Relaxed structures: Fm-3m Rb2PbCl6(111) on P63mc InN(0001)A

1 cell of Rb2PbCl6(111) on 4 of InN(0001)A, with [1-10] along [11-20]; the film is strained by −1.2% and −1.2% in the plane and +1.0% along its normal. The learned potential PET-MAD placed the film on the substrate, for up to three pairs of terminations. DFT then relaxed up to 6 Å on each side of the interface, with the rest of the substrate held and the rest of the film rigid, and the same atoms of each slab alone.

The interface (24 Cl, 32 In, 32 N, 4 Pb and 8 Rb atoms), relaxed in r2SCAN+rVV10:
100
Lattice="7.0808 0 0 -3.5404 6.1322 0 0 0 60.48" pbc="T T F"
N 3.545 2.076 7.653
N -1.799 5.09 7.657
N 1.802 5.083 7.661
In 3.544 4.084 8.237
In 1.969 0.907 8.274
In 5.117 0.903 8.272
In -0.001 4.304 8.273
N 1.759 1.03 10.43
N 5.324 1.029 10.428
N 0 4.071 10.429
N 3.54 4.085 10.457
In 0 2.042 11.127
In 3.541 2.064 11.11
In -1.789 5.098 11.109
In 1.789 5.098 11.108
N 0 2.044 13.276
N 3.54 2.044 13.276
N -1.77 5.11 13.276
N 1.77 5.11 13.276
In 1.77 1.022 13.97
In 5.311 1.022 13.97
In 0 4.088 13.97
In 3.54 4.088 13.97
N 1.77 1.022 16.138
N 5.311 1.022 16.138
N 0 4.088 16.138
N 3.54 4.088 16.138
In 0 2.044 16.832
In 3.54 2.044 16.832
In -1.77 5.11 16.832
In 1.77 5.11 16.832
N 0 2.044 18.999
N 3.54 2.044 18.999
N -1.77 5.11 18.999
N 1.77 5.11 18.999
In 1.77 1.022 19.693
In 5.311 1.022 19.693
In 0 4.088 19.693
In 3.54 4.088 19.693
N 1.77 1.022 21.861
N 5.311 1.022 21.861
N 0 4.088 21.861
N 3.54 4.088 21.861
In 0 2.044 22.555
In 3.54 2.044 22.555
In -1.77 5.11 22.555
In 1.77 5.11 22.555
N 0.036 2.021 24.711
N 3.526 2.054 24.724
N -1.777 5.14 24.723
N 1.751 5.1 24.702
In 5.318 1.026 25.344
In -0.027 4.067 25.384
In 3.537 4.108 25.401
In 1.787 1.026 25.531
N 5.318 1 27.476
N -0.041 4.044 27.521
N 3.5 4.145 27.561
N 1.811 1.036 27.752
In 1.697 5.116 28.092
In 3.65 2.099 28.287
In -0.103 2.034 28.38
In -1.776 5.026 28.466
N 5.236 3.024 29.625
Cl 0.581 5.449 30.396
Cl 0.488 0.322 30.487
Cl 5.156 3.056 31.381
Rb 1.813 2.78 32.184
Pb 5.585 0.406 33.08
Cl 3.506 1.284 34.392
Cl 0.024 1.812 34.685
Cl 2.2 4.578 34.871
Rb -1.569 4.617 35.17
Cl 2.063 0.482 37.83
Rb 5.598 0.464 37.81
Cl 0.298 3.518 37.83
Cl 3.813 3.524 37.832
Pb -1.482 4.553 39.299
Rb 2.058 2.51 40.79
Cl 5.597 2.494 40.771
Cl 0.3 5.583 40.768
Cl 3.816 5.584 40.766
Cl 0.273 1.48 43.745
Cl 3.838 1.474 43.744
Rb -1.482 4.553 43.724
Cl 2.063 4.57 43.744
Pb 2.058 2.509 45.212
Cl 2.057 0.451 46.685
Rb 5.598 0.466 46.703
Cl 0.276 3.54 46.679
Cl 3.84 3.539 46.682
Rb 2.058 2.509 49.603
Cl 5.606 2.507 49.663
Cl 0.287 5.581 49.666
Cl 3.823 5.569 49.666
Pb 5.601 0.467 51.188
Rb -1.481 4.554 52.37
Cl 0.326 1.509 52.613
Cl 3.794 1.519 52.605
Cl 2.045 4.518 52.622

The strained slab of Fm-3m Rb2PbCl6(111) alone (24 Cl, 4 Pb and 8 Rb atoms), relaxed in r2SCAN+rVV10:
36
Lattice="7.0808 0 0 -3.5404 6.1322 0 0 0 34.56" pbc="T T F"
Cl 5.616 2.535 6.944
Cl 0.264 5.536 6.949
Cl 3.882 5.532 6.95
Rb 2.074 2.492 7.173
Pb 5.614 0.449 8.356
Cl 0.3 1.469 9.878
Cl 3.849 1.473 9.878
Rb -1.466 4.536 9.931
Cl 2.071 4.544 9.883
Rb 5.614 0.446 12.831
Cl 2.079 0.464 12.851
Cl 0.314 3.5 12.851
Cl 3.829 3.506 12.852
Pb -1.466 4.535 14.32
Rb 2.073 2.491 15.811
Cl 5.613 2.476 15.792
Cl 0.316 5.564 15.789
Cl 3.832 5.566 15.787
Rb -1.466 4.534 18.744
Cl 0.289 1.462 18.766
Cl 3.854 1.456 18.765
Cl 2.079 4.552 18.765
Pb 2.074 2.491 20.233
Cl 2.073 0.432 21.706
Rb 5.614 0.447 21.724
Cl 0.291 3.522 21.701
Cl 3.856 3.52 21.703
Rb 2.074 2.491 24.624
Cl 5.622 2.489 24.683
Cl 0.303 5.563 24.687
Cl 3.839 5.551 24.687
Pb 5.617 0.448 26.209
Rb -1.465 4.535 27.391
Cl 0.342 1.491 27.634
Cl 3.81 1.501 27.626
Cl 2.061 4.5 27.643

The interface (24 Cl, 32 In, 32 N, 4 Pb and 8 Rb atoms), relaxed in r2SCAN+rVV10:
100
Lattice="7.0808 0 0 -3.5404 6.1322 0 0 0 60.48" pbc="T T F"
In 5.3 1.017 6.821
N 5.31 1.019 9.012
N 1.77 1.018 9.226
N -0.001 4.084 9.221
N 3.542 4.084 9.226
In -1.77 5.106 9.634
In 0.01 2.048 9.688
In 3.529 2.047 9.692
In 1.77 5.094 9.691
N -0.009 2.038 11.889
N 3.55 2.038 11.892
N -1.771 5.11 11.876
N 1.77 5.12 11.891
In 1.77 1.017 12.509
In 5.311 1.021 12.541
In -0.004 4.089 12.509
In 3.545 4.089 12.509
N 1.77 1.022 14.698
N 5.311 1.022 14.698
N 0 4.088 14.698
N 3.54 4.088 14.698
In 0 2.044 15.392
In 3.54 2.044 15.392
In -1.77 5.11 15.392
In 1.77 5.11 15.392
N 0 2.044 17.559
N 3.54 2.044 17.559
N -1.77 5.11 17.559
N 1.77 5.11 17.559
In 1.77 1.022 18.253
In 5.311 1.022 18.253
In 0 4.088 18.253
In 3.54 4.088 18.253
N 1.77 1.022 20.421
N 5.311 1.022 20.421
N 0 4.088 20.421
N 3.54 4.088 20.421
In 0 2.044 21.115
In 3.54 2.044 21.115
In -1.77 5.11 21.115
In 1.77 5.11 21.115
N 0 2.044 23.282
N 3.54 2.044 23.282
N -1.77 5.11 23.282
N 1.77 5.11 23.282
In 1.77 1.022 23.977
In 5.311 1.022 23.977
In 0 4.088 23.977
In 3.54 4.088 23.977
N 1.754 1.023 26.135
N 5.31 1.024 26.137
N 0.008 4.103 26.135
N 3.549 4.076 26.135
In -1.77 5.111 26.814
In 3.537 2.027 26.857
In -0.015 2.057 26.858
In 1.788 5.118 26.858
N 3.389 2.075 28.974
N 0.094 2.158 28.975
N 1.822 4.975 28.975
N -1.769 5.111 28.999
In 1.713 1.004 29.679
In 0.014 4.146 29.677
In 3.584 4.054 29.679
Cl 1.361 0.922 32.098
Cl 3.828 3.781 32.097
Cl 0.123 4.488 32.097
Rb 5.309 1.023 33.14
Pb 1.771 3.064 34.269
Cl 3.501 1.82 35.781
Cl -0.176 2.192 35.775
Cl 1.983 5.191 35.768
Rb -1.773 5.108 36.127
Cl 7.062 0.004 38.832
Cl 5.302 3.04 38.833
Rb 1.763 3.057 38.812
Cl 0.009 6.125 38.832
Pb -1.777 5.101 40.301
Cl 1.763 1.027 41.77
Rb 5.303 1.013 41.791
Cl 0.005 4.071 41.773
Cl 3.519 4.073 41.768
Cl 0.009 2.037 44.746
Cl 3.521 2.048 44.746
Rb -1.777 5.101 44.725
Cl 1.761 5.085 44.747
Pb 5.304 1.013 46.214
Rb 1.762 3.057 47.705
Cl 5.303 3.071 47.684
Cl -0.021 6.117 47.681
Cl 3.545 6.115 47.687
Rb 5.303 1.013 50.605
Cl 1.758 1.016 50.668
Cl -0.002 4.085 50.664
Cl 3.536 4.071 50.668
Pb 1.763 3.06 52.19
Rb -1.777 5.102 53.372
Cl -0.052 2.021 53.607
Cl 3.557 2.006 53.624
Cl 1.763 5.145 53.615
